Relaxed structures from a DFT study of interstitial O near the interface of amorphous HfO2 on amorphous InGaZnO4

They can include metastable forms and reference structures, such as a clean host or a free molecule. Learned potentials proposed many of the starting structures, and made any amorphous part.

A periodic cell (Ga20Hf40In20O161Zn20), relaxed in r2SCAN:
261
Lattice="11 0 0 0 11 0 0 0 26.3517" pbc="T T T"
O 7.888 1.032 0.027
O 6.075 8.392 0.083
In 1.733 9.319 0.231
O 4.396 5.709 0.444
O 5.188 0.077 0.453
Ga 0.874 4.352 0.716
O 3.448 8.266 0.671
In 9.51 2.186 0.886
O 10.38 5.607 0.887
Zn 5.243 2.021 0.993
O 0.219 7.977 1.115
O 7.633 9.78 1.518
Zn 6.999 7.519 1.592
O 7.191 5.439 1.707
In 4.84 9.572 1.82
O 0.752 10.306 1.838
In 1.884 1.05 1.918
In 9.703 9.589 1.853
O 0.781 2.865 1.992
O 1.854 5.388 1.968
Zn 7.276 0.598 2.05
O 3.671 2.147 2.184
Ga 9.004 5.526 2.245
In 3.654 6.597 2.231
O 6.663 2.43 2.311
O 8.808 7.476 2.292
Ga 0.662 6.78 2.465
O 9.27 0.859 2.629
O 9.238 3.67 2.648
O 5.379 7.759 2.773
O 3.204 10.447 2.832
Zn 2.938 3.769 2.87
Zn 6.214 4.199 2.917
O 1.99 7.838 3.128
O 4.511 4.855 3.433
O 5.852 10.873 3.37
O 10.471 5.944 3.638
Ga 1.608 9.623 3.579
Zn 4.234 0.938 3.713
Zn 8.159 2.447 3.847
In 0.107 3.856 3.799
O 10.357 9.311 3.912
O 1.235 0.634 4.09
O 7.701 6.01 4.526
In 9.153 7.625 4.516
In 10.202 0.392 4.592
O 2 4.018 4.565
In 5.82 7.209 4.744
Ga 6.849 10.403 4.816
O 3.697 6.803 4.898
O 6.771 3.302 4.984
O 7.321 8.68 4.958
O 8.178 0.7 5.215
O 10.206 2.637 5.2
O 3.738 1.762 5.37
O 2.074 9.437 5.431
In 3.685 4.782 5.515
Ga 7.29 4.821 5.876
In 2.031 0.647 6.092
Zn 5.424 2.185 6.065
Ga 3.007 7.992 6.072
O 5.956 0.12 6.27
O 5.657 5.61 6.278
O 9.944 7.534 6.468
O 10.985 10.744 6.474
O 4.769 8.487 6.634
Zn 0.427 8.795 6.788
Ga 10.633 3.054 6.952
Ga 7.716 0.979 7.084
O 0.075 4.774 7.396
O 8.343 4.916 7.391
O 1.858 7.389 7.359
Ga 4.869 10.153 7.42
O 3.303 4.367 7.517
O 1.005 1.933 7.625
Ga 9.778 6.117 7.582
O 6.473 2.276 7.673
Zn 5.561 6.987 7.665
O 3.14 10.741 7.699
O 9.189 2.174 7.768
Zn 1.78 5.543 8.006
O 8.465 10.598 8.048
In 10.411 0.378 8.4
O 7.152 7.308 8.679
O 0.604 9.538 8.833
In 7.792 3.467 8.912
O 5.792 10.448 8.939
O 4.468 6.368 9.099
Zn 1.987 2.247 9.234
Ga 4.202 4.457 9.206
O 10.231 6.702 9.322
In 7.506 9.226 9.259
Ga 2.399 9.993 9.259
Zn 5.446 1.287 9.522
O 3.929 2.617 9.626
O 3.706 8.863 9.875
O 6.092 4.463 9.958
O 2.384 5.297 10.004
Ga 10.885 8.361 10.111
O 2.175 0.46 10.314
O 7.114 1.961 10.275
Ga 3.132 7.072 10.34
O 10.163 0.927 10.36
In 6.246 6.584 10.494
O 9.062 3.944 10.595
O 9.227 9.037 10.586
Ga 9.615 5.694 10.752
O 1.468 7.888 10.935
O 1.261 2.766 10.994
O 6.416 8.758 11.126
In 8.375 0.707 11.27
Ga 4.75 9.647 11.306
O 5.003 0.484 11.389
O 8.111 6.395 11.546
Zn 0.656 0.547 11.568
Ga 1.703 4.434 11.612
In 3.409 1.811 11.66
Zn 6.764 3.371 11.669
O 4.455 6.685 11.687
O 0.039 5.378 11.886
O 3.448 3.938 12.189
In 10.023 3.243 12.446
In 8.291 8.45 12.446
O 0.412 9.845 12.509
O 3.521 9.289 12.654
O 7.975 2.211 12.835
Ga 1.75 8.601 12.771
Ga 4.415 5.314 12.867
O 8.226 10.542 12.913
O 6.128 4.527 13.095
O 10.778 1.462 13.196
O 2.044 6.801 13.398
O 2.741 1.075 13.462
Zn 7.736 5.666 13.519
O 1.056 3.897 13.574
O 10.134 7.571 13.638
Zn 10.251 10.531 13.864
O 9.427 4.609 13.961
Hf 0.237 5.921 14.049
O 7.358 7.5 13.984
Zn 3.694 10.335 14.266
Hf 7.411 1.005 14.432
O 5.734 10.747 14.408
Hf 1.375 2.102 14.468
O 4.281 5.607 14.702
O 1.926 8.89 14.822
O 5.615 2.331 15.073
Zn 8.823 7.486 15.235
Hf 3.094 7.252 15.278
O 8.863 10.837 15.301
Hf 5.668 4.289 15.39
O 0.541 0.268 15.552
O 7.385 5.144 15.639
O 4.667 8.451 15.56
O 8.388 2.342 15.684
O 1.575 5.832 15.752
O 2.78 2.735 15.883
O 10.103 6.095 15.935
O 6.01 10.929 15.865
O 0.019 2.731 15.967
Hf 9.228 4.21 16.135
O 3.246 10.914 16.101
Hf 9.861 1.104 16.529
Hf 4.416 1.427 16.539
Hf 1.4 9.755 16.624
O 7.731 7.899 16.804
Hf 5.976 8.983 16.969
O 10.8 8.326 17.11
O 2.445 7.828 17.205
O 5.374 4.236 17.346
Hf 0.63 6.472 17.435
Hf 1.687 3.329 17.529
O 10.891 4.396 17.59
O 8.345 4.599 17.926
O 10.159 10.619 17.92
O 5.792 1.454 18.031
O 5.262 7.383 17.994
Hf 6.79 5.989 18.221
Hf 9.035 8.76 18.224
O 9.31 2.062 18.286
O 3.399 2.279 18.296
O 7.467 10.05 18.3
O 2.128 10.264 18.387
O 2.103 5.143 18.538
O 4.917 9.923 18.548
O 0.931 1.968 18.759
Hf 3.501 8.494 19.031
Hf 5.19 3.18 19.187
O 8.085 7.164 19.223
Hf 9.835 3.867 19.282
O 10.584 6.095 19.32
Hf 6.255 0.189 19.673
Hf 9.805 0.611 19.671
Hf 2.533 0.809 19.716
O 5.854 5.197 19.744
O 1.627 7.762 19.698
O 9.986 8.78 20.023
O 6.824 2.461 20.174
O 4.527 1.252 20.37
Hf 1.408 5.777 20.377
O 8.606 4.811 20.521
O 2.969 9.895 20.633
O 8.17 0.026 20.662
O 0.523 0.167 20.662
O 0.442 4.062 20.729
O 4.248 7.559 20.659
O 9.657 2.308 20.824
O 4.123 3.815 20.806
Hf 9.277 6.717 20.923
Hf 0.782 9.099 21.079
O 2.26 1.991 21.414
O 5.995 9.945 21.441
Hf 4.674 5.692 21.618
Hf 7.548 3.531 21.717
O 0.185 7.005 21.777
O 7.891 7.834 21.848
Hf 0.393 2.324 21.917
O 2.555 5.911 22.006
Hf 4.125 2.316 22.33
O 6.527 5.193 22.299
Hf 4.182 9.207 22.267
Hf 7.909 9.783 22.339
O 2.094 8.666 22.622
O 10.091 9.552 22.551
O 4.022 0.203 22.838
O 6.166 2.41 22.859
O 8.979 5.673 22.864
O 5.097 7.38 23.094
O 4.167 4.275 23.224
O 8.698 2.94 23.286
O 0.59 0.851 23.458
O 0.423 3.45 23.548
Hf 1.536 6.941 23.47
Hf 7.256 6.728 23.558
O 8.515 0.144 23.933
O 7.282 8.782 24.079
O 3.261 2.107 24.295
Hf 9.672 4.453 24.382
Hf 10.381 10.438 24.364
O 3.967 9.254 24.512
O 6.117 0.312 24.555
Hf 7.294 2.009 24.582
O 0.1 6.029 24.631
O 2.963 6.316 24.711
Hf 4.121 0.232 24.869
O 5.904 5.836 24.889
O 0.606 8.64 24.882
Hf 1.201 2.057 25.025
Hf 4.005 4.345 25.191
O 8.492 6.336 25.263
Hf 4.585 7.405 25.331
O 5.574 3.054 25.718
O 8.239 3.6 25.659
Hf 7.259 10.021 25.77
O 10.783 0.806 25.921
O 10.744 3.344 25.931
Hf 10.151 7.295 25.875
O 9.291 9.268 25.883
O 2.265 3.683 26.017
O 2.377 0.389 26.108
Zn 6.85 4.84 26.265

A periodic cell (Ga20Hf40In20O161Zn20, charge -1, net moment 1 μB), relaxed in r2SCAN:
261
Lattice="11 0 0 0 11 0 0 0 26.3517" pbc="T T T"
O 7.89 1.065 0.039
O 6.059 8.422 0.09
In 1.72 9.353 0.228
O 4.357 5.749 0.447
O 5.186 0.11 0.465
Ga 0.856 4.371 0.729
O 3.428 8.298 0.684
In 9.534 2.18 0.908
O 10.369 5.633 0.886
Zn 5.232 2.051 1.005
O 0.202 8.003 1.117
O 7.633 9.8 1.521
Zn 6.984 7.53 1.591
O 7.184 5.452 1.693
In 4.837 9.591 1.819
O 0.743 10.329 1.848
In 1.88 1.07 1.925
In 9.697 9.597 1.866
Zn 7.268 0.621 2.044
O 0.754 2.875 1.998
O 1.837 5.404 1.984
O 3.661 2.167 2.2
Ga 8.994 5.54 2.244
In 3.64 6.62 2.249
O 6.656 2.45 2.326
O 8.79 7.487 2.308
Ga 0.645 6.803 2.467
O 9.264 0.873 2.647
O 9.229 3.688 2.661
O 5.37 7.777 2.785
O 3.202 10.467 2.835
Zn 2.936 3.795 2.874
Zn 6.213 4.223 2.916
O 1.971 7.861 3.135
O 4.512 4.865 3.438
O 5.847 10.894 3.363
O 10.461 5.959 3.642
Ga 1.613 9.648 3.591
Zn 4.222 0.951 3.73
In 0.095 3.87 3.824
Zn 8.152 2.453 3.856
O 10.343 9.321 3.926
O 1.241 0.639 4.11
O 7.677 6.007 4.532
In 9.137 7.627 4.528
In 10.209 0.401 4.616
O 1.997 4.02 4.566
In 5.801 7.212 4.763
Ga 6.853 10.409 4.798
O 3.673 6.793 4.882
O 6.768 3.287 5.013
O 7.309 8.684 4.956
O 8.179 0.7 5.217
O 10.212 2.633 5.221
O 3.73 1.772 5.394
O 2.097 9.452 5.438
In 3.672 4.779 5.535
Ga 7.277 4.819 5.891
In 2.034 0.647 6.133
Zn 5.439 2.162 6.065
Ga 2.991 7.977 6.066
O 5.942 0.111 6.242
O 5.639 5.603 6.287
O 9.924 7.531 6.478
O 10.998 10.746 6.497
O 4.765 8.438 6.627
Zn 0.42 8.796 6.796
Ga 10.621 3.042 6.989
Ga 7.75 0.957 7.094
O 1.829 7.381 7.338
O 0.087 4.77 7.364
O 8.359 4.854 7.375
Ga 4.892 10.111 7.39
O 3.299 4.422 7.546
Ga 9.764 6.086 7.57
O 1.006 1.927 7.672
O 6.464 2.213 7.709
Zn 5.539 6.947 7.716
O 3.182 10.73 7.727
O 9.178 2.143 7.785
O 8.508 10.548 8.006
Zn 1.759 5.56 8.06
In 10.422 0.376 8.447
O 7.208 7.201 8.63
O 0.668 9.54 8.829
O 5.857 10.35 8.883
In 7.76 3.462 8.985
Ga 4.205 4.481 9.231
O 4.451 6.419 9.188
In 7.581 9.128 9.188
Zn 1.982 2.249 9.315
O 10.307 6.671 9.286
Ga 2.437 10.042 9.309
Zn 5.486 1.308 9.367
O 3.913 2.64 9.652
O 6.055 4.467 9.909
Ga 10.928 8.33 10.04
O 3.64 8.859 10.024
O 2.378 5.325 10.067
O 7.092 1.959 10.333
O 2.181 0.485 10.368
O 10.122 0.861 10.411
O 9.203 3.938 10.423
In 6.317 6.514 10.515
Ga 3.121 7.074 10.493
O 9.281 8.986 10.529
Ga 9.684 5.67 10.729
O 1.129 2.769 10.998
O 6.51 8.648 11.025
O 4.98 0.411 11.061
O 1.392 7.874 11.066
Ga 4.926 9.607 11.206
In 8.322 0.64 11.317
Zn 0.683 0.587 11.624
Ga 1.701 4.375 11.625
O 8.197 6.355 11.557
In 3.592 1.778 11.747
O 4.502 6.677 11.79
O 0.04 5.256 11.908
Zn 6.561 3.018 11.964
O 3.443 3.886 12.195
In 9.979 3.205 12.332
In 8.554 8.387 12.459
O 0.208 9.908 12.561
O 8.14 2.156 12.857
Ga 4.435 5.23 12.88
O 4.315 9.343 12.928
O 7.995 10.431 12.912
O 5.52 1.556 12.989
Ga 1.011 8.303 12.959
O 10.76 1.498 13.209
O 6.148 4.51 13.165
O 2.55 0.959 13.336
O 10.357 7.453 13.352
O 2.007 6.709 13.456
O 1.125 3.87 13.632
Zn 7.784 5.703 13.614
O 7.269 7.544 13.812
Zn 5.625 8.319 13.796
O 9.407 4.568 13.945
Zn 10.055 10.703 13.853
Hf 0.223 5.708 14.116
Zn 3.274 10.324 14.19
Hf 7.172 1.067 14.505
Hf 1.324 2.061 14.496
O 4.255 5.601 14.702
O 1.826 8.87 14.742
O 5.533 2.357 15.259
Hf 2.988 7.198 15.285
O 8.735 10.925 15.272
Hf 5.636 4.327 15.446
O 0.483 0.291 15.534
O 4.724 8.265 15.525
O 7.346 5.208 15.636
O 8.249 2.398 15.682
O 5.93 10.875 15.734
O 1.651 5.703 15.83
O 2.752 2.578 15.911
O 10.941 2.769 15.938
O 10.188 5.996 15.9
Hf 9.148 4.26 16.146
O 3.15 10.782 16.084
Hf 9.774 1.143 16.483
Hf 4.43 1.236 16.6
Hf 1.251 9.764 16.683
O 7.505 7.865 16.92
Hf 5.954 9.156 16.981
O 10.757 8.266 17.114
O 2.376 7.88 17.17
O 5.362 4.458 17.392
Hf 0.564 6.422 17.418
Hf 1.684 3.323 17.521
O 10.85 4.346 17.669
O 10.202 10.6 17.77
O 8.283 4.636 17.954
O 5.836 1.584 18.058
O 5.144 7.577 18.093
Hf 8.975 8.727 18.116
Hf 6.747 6.154 18.156
O 9.241 1.966 18.289
O 3.418 2.312 18.319
O 7.469 10.116 18.301
O 2.04 10.29 18.409
O 4.822 10.154 18.476
O 2.08 5.137 18.561
O 0.937 1.97 18.738
Hf 3.482 8.566 19.021
Hf 5.192 3.303 19.169
Hf 9.758 3.751 19.272
O 10.571 6.197 19.32
O 8.122 7.203 19.259
Hf 9.815 0.439 19.64
Hf 6.258 0.319 19.688
Hf 2.544 0.855 19.72
O 1.649 7.795 19.726
O 5.819 5.358 19.753
O 9.976 9.117 19.914
O 6.806 2.568 20.2
O 4.54 1.316 20.408
Hf 1.356 5.784 20.356
O 8.611 4.776 20.535
O 2.969 9.964 20.634
O 8.121 0.096 20.689
O 0.555 0.221 20.69
O 0.358 4.082 20.733
O 4.227 7.666 20.697
O 9.693 2.197 20.766
O 4.133 3.881 20.803
Hf 9.244 6.657 20.933
Hf 0.779 9.145 21.048
O 2.257 2.06 21.395
O 5.978 9.983 21.442
Hf 4.651 5.779 21.585
Hf 7.494 3.608 21.769
O 0.127 7.075 21.76
Hf 0.367 2.302 21.884
O 7.923 7.856 21.863
O 2.517 5.956 21.98
Hf 4.107 2.375 22.327
O 6.484 5.264 22.309
Hf 4.174 9.256 22.264
Hf 7.895 9.815 22.321
O 10.074 9.601 22.541
O 2.072 8.714 22.615
O 4.006 0.26 22.85
O 6.142 2.462 22.901
O 8.922 5.645 22.869
O 5.082 7.433 23.112
O 4.134 4.328 23.221
O 8.706 2.93 23.253
Hf 1.514 6.986 23.444
O 0.598 0.861 23.461
O 0.394 3.444 23.542
Hf 7.227 6.777 23.578
O 8.502 0.175 23.942
O 7.257 8.827 24.075
O 3.249 2.159 24.309
Hf 9.675 4.449 24.36
Hf 10.375 10.458 24.353
O 3.942 9.301 24.53
O 6.108 0.342 24.569
Hf 7.313 2.014 24.571
O 0.071 6.056 24.598
O 2.931 6.366 24.703
Hf 4.112 0.277 24.874
O 5.877 5.873 24.901
O 0.593 8.668 24.88
Hf 1.187 2.089 25.016
Hf 3.982 4.375 25.184
O 8.469 6.404 25.263
Hf 4.552 7.441 25.337
O 8.217 3.637 25.61
O 5.551 3.101 25.746
Hf 7.253 10.046 25.772
O 10.777 0.827 25.919
O 10.723 3.365 25.941
Hf 10.141 7.316 25.864
O 9.282 9.292 25.879
O 2.239 3.721 26.019
O 2.37 0.424 26.12
Zn 6.817 4.84 26.257

A periodic cell (Ga20Hf40In20O161Zn20, charge -2), relaxed in r2SCAN:
261
Lattice="11 0 0 0 11 0 0 0 26.3517" pbc="T T T"
O 7.948 1.031 0.05
O 6.117 8.371 0.077
In 1.781 9.294 0.231
O 4.427 5.697 0.446
O 5.251 0.053 0.459
Ga 0.888 4.342 0.702
O 3.49 8.246 0.686
O 10.388 5.572 0.836
In 9.597 2.125 0.924
Zn 5.309 1.996 1.006
O 0.254 7.94 1.121
O 7.673 9.754 1.52
Zn 7.045 7.487 1.572
O 7.229 5.404 1.703
In 4.894 9.546 1.821
O 0.795 10.269 1.837
In 1.918 1.023 1.905
O 1.885 5.381 1.938
In 9.742 9.558 1.872
O 0.804 2.839 1.97
Zn 7.344 0.572 2.075
O 3.703 2.12 2.15
Ga 9.047 5.486 2.212
O 6.709 2.383 2.347
In 3.707 6.573 2.252
O 8.846 7.438 2.287
Ga 0.713 6.765 2.476
O 9.34 0.784 2.639
O 9.275 3.63 2.621
Zn 2.974 3.749 2.808
O 5.444 7.73 2.758
O 3.251 10.435 2.817
Zn 6.297 4.157 2.95
O 2.032 7.825 3.132
O 4.565 4.789 3.395
O 5.893 10.835 3.357
O 10.509 5.902 3.607
Ga 1.659 9.617 3.568
Zn 4.293 0.931 3.691
In 0.137 3.815 3.803
Zn 8.244 2.422 3.913
O 10.401 9.257 3.935
O 1.26 0.617 4.072
O 2.04 4.014 4.494
O 7.747 5.935 4.541
In 9.189 7.559 4.512
In 10.246 0.326 4.644
In 5.888 7.171 4.734
O 3.776 6.77 4.79
Ga 6.885 10.359 4.805
O 7.374 8.64 4.92
O 6.793 3.263 4.996
O 10.122 2.598 5.133
O 8.21 0.65 5.208
O 3.804 1.778 5.331
O 2.125 9.428 5.402
In 3.745 4.74 5.451
Ga 7.306 4.766 5.917
Ga 3.053 7.946 5.971
In 2.086 0.654 6.072
Zn 5.49 2.115 6.074
O 5.973 0.07 6.234
O 5.694 5.607 6.271
O 9.918 7.452 6.471
O 0.058 10.761 6.534
O 4.796 8.442 6.595
Zn 0.437 8.726 6.7
Ga 10.621 2.961 6.897
Ga 7.787 0.872 7.103
O 1.86 7.242 7.132
O 0.064 4.716 7.194
O 1.2 2.131 7.334
O 3.395 4.382 7.443
O 8.324 4.769 7.441
Ga 4.915 10.099 7.412
Ga 9.744 5.984 7.531
O 6.536 2.16 7.701
Zn 5.62 6.98 7.673
O 3.2 10.722 7.671
O 9.262 2.056 7.82
Zn 1.772 5.444 7.843
O 8.541 10.404 7.885
In 10.412 0.198 8.564
O 7.185 7.296 8.697
O 0.62 9.201 8.661
O 5.869 10.45 8.893
Zn 2.072 2.273 9.015
In 7.772 3.281 9.034
Ga 4.27 4.524 9.137
O 4.471 6.43 9.095
Ga 2.309 9.997 9.166
O 10.247 6.374 9.29
In 7.589 9.225 9.289
Zn 5.335 1.279 9.474
O 1.363 0.474 9.639
O 3.913 2.729 9.578
O 2.338 5.33 9.85
O 6.106 4.51 9.929
Ga 10.911 8.046 9.897
O 3.538 8.885 9.932
Ga 3.114 7.067 10.341
O 9.658 0.71 10.442
O 6.865 1.914 10.49
In 6.263 6.644 10.539
O 9.34 8.763 10.462
O 8.885 3.85 10.741
Ga 9.526 5.569 10.806
O 4.167 0.413 10.854
O 1.384 2.723 10.852
O 1.374 7.694 10.957
O 6.384 8.857 11.047
Ga 4.705 9.707 11.263
Zn 0.404 0.737 11.354
Ga 1.606 4.477 11.366
O 8.103 6.391 11.605
In 7.965 0.565 11.718
In 3.291 2.054 11.691
O 4.44 6.692 11.674
Zn 6.738 3.472 11.751
O 10.978 5.179 11.899
O 3.26 4.113 12.214
In 8.69 8.325 12.476
O 1.107 10.142 12.548
In 9.7 3.28 12.746
Ga 1.262 8.317 12.787
O 3.999 9.287 12.917
O 10.831 1.597 13.034
O 7.856 2.254 13.016
Ga 4.283 5.419 12.974
O 8.963 10.267 12.968
O 6.289 0.033 13.098
O 6.042 4.613 13.181
O 10.561 7.601 13.26
O 2.149 6.749 13.424
O 2.633 1.383 13.522
Zn 10.602 10.666 13.716
Zn 7.493 6.001 13.805
O 7.157 7.85 13.75
Zn 5.752 9.132 13.821
O 0.91 3.973 13.851
Zn 2.856 10.469 13.941
O 9.211 4.916 13.958
Hf 0.271 5.864 14.163
Hf 1.159 2.191 14.6
Hf 6.787 1.197 14.652
O 4.304 5.656 14.806
O 1.752 8.857 14.846
O 5.013 2.323 15.155
Hf 3.114 7.353 15.286
O 8.27 0.212 15.513
O 0.298 0.281 15.478
O 7.468 3.023 15.55
Hf 5.729 4.236 15.462
O 4.823 8.44 15.513
O 10.218 2.709 15.56
O 1.681 5.917 15.785
O 7.194 5.576 15.858
O 10.208 6.035 15.943
O 5.683 10.954 15.942
O 2.929 10.897 15.996
Hf 8.999 4.364 16.066
O 2.367 2.648 16.169
Hf 9.63 1.049 16.521
Hf 4.241 1.228 16.664
Hf 1.265 9.791 16.718
O 7.564 7.965 16.935
Hf 5.979 9.195 17.031
O 2.451 7.96 17.215
O 10.79 8.264 17.18
O 5.327 4.372 17.39
Hf 0.623 6.439 17.407
O 10.976 4.209 17.553
O 10.307 10.604 17.805
Hf 1.811 3.38 17.906
O 8.341 4.629 17.961
Hf 6.767 6.158 18.03
O 5.816 1.565 18.089
O 5.174 7.566 18.059
Hf 9.01 8.726 18.16
O 9.201 1.942 18.295
O 7.559 10.174 18.373
O 2.128 10.33 18.431
O 3.45 2.251 18.47
O 2.173 5.287 18.613
O 4.867 10.111 18.586
O 0.909 1.949 18.935
Hf 3.507 8.556 19.035
Hf 5.286 3.295 19.182
Hf 9.82 3.743 19.203
O 8.15 7.17 19.226
O 10.59 6.108 19.283
Hf 6.307 0.331 19.719
Hf 9.848 0.449 19.673
O 5.864 5.336 19.696
Hf 2.585 0.789 19.839
O 1.636 7.829 19.752
O 9.985 9.107 19.968
O 6.87 2.535 20.225
Hf 1.374 5.843 20.403
O 4.594 1.26 20.498
O 8.672 4.733 20.504
O 0.466 4.062 20.671
O 4.253 7.624 20.698
O 2.988 9.923 20.695
O 8.176 0.11 20.765
O 0.569 0.19 20.765
O 9.709 2.233 20.768
O 4.178 3.847 20.8
Hf 9.255 6.609 20.892
Hf 0.778 9.13 21.12
O 2.309 2.037 21.478
Hf 4.715 5.734 21.545
O 6.033 9.932 21.482
Hf 7.615 3.563 21.78
O 0.137 7.029 21.767
Hf 0.404 2.317 21.878
O 7.972 7.808 21.866
O 2.563 5.926 22.003
Hf 4.182 2.348 22.345
O 6.542 5.218 22.268
Hf 4.229 9.21 22.284
Hf 7.942 9.77 22.337
O 10.131 9.538 22.589
O 2.107 8.667 22.652
O 8.948 5.551 22.847
O 4.046 0.215 22.876
O 6.225 2.447 22.914
O 5.137 7.383 23.109
O 4.196 4.299 23.218
O 8.799 2.86 23.283
O 0.611 0.85 23.467
O 0.46 3.444 23.533
Hf 1.567 6.937 23.469
Hf 7.268 6.723 23.564
O 8.55 0.123 23.968
O 7.306 8.779 24.082
O 3.321 2.133 24.335
Hf 9.712 4.424 24.381
Hf 10.422 10.429 24.383
O 4.008 9.251 24.536
O 6.161 0.314 24.57
Hf 7.376 1.98 24.582
O 0.111 6.024 24.6
O 2.978 6.326 24.723
Hf 4.166 0.234 24.885
O 5.929 5.818 24.89
O 0.639 8.629 24.9
Hf 1.239 2.055 25.006
Hf 4.032 4.325 25.177
O 8.522 6.372 25.233
Hf 4.616 7.391 25.336
O 8.243 3.621 25.608
O 5.602 3.06 25.756
Hf 7.296 10.011 25.774
O 10.848 0.784 25.944
O 10.761 3.305 25.924
Hf 10.182 7.285 25.867
O 9.331 9.258 25.898
O 2.274 3.7 25.999
O 2.42 0.37 26.11
Zn 6.824 4.786 26.279
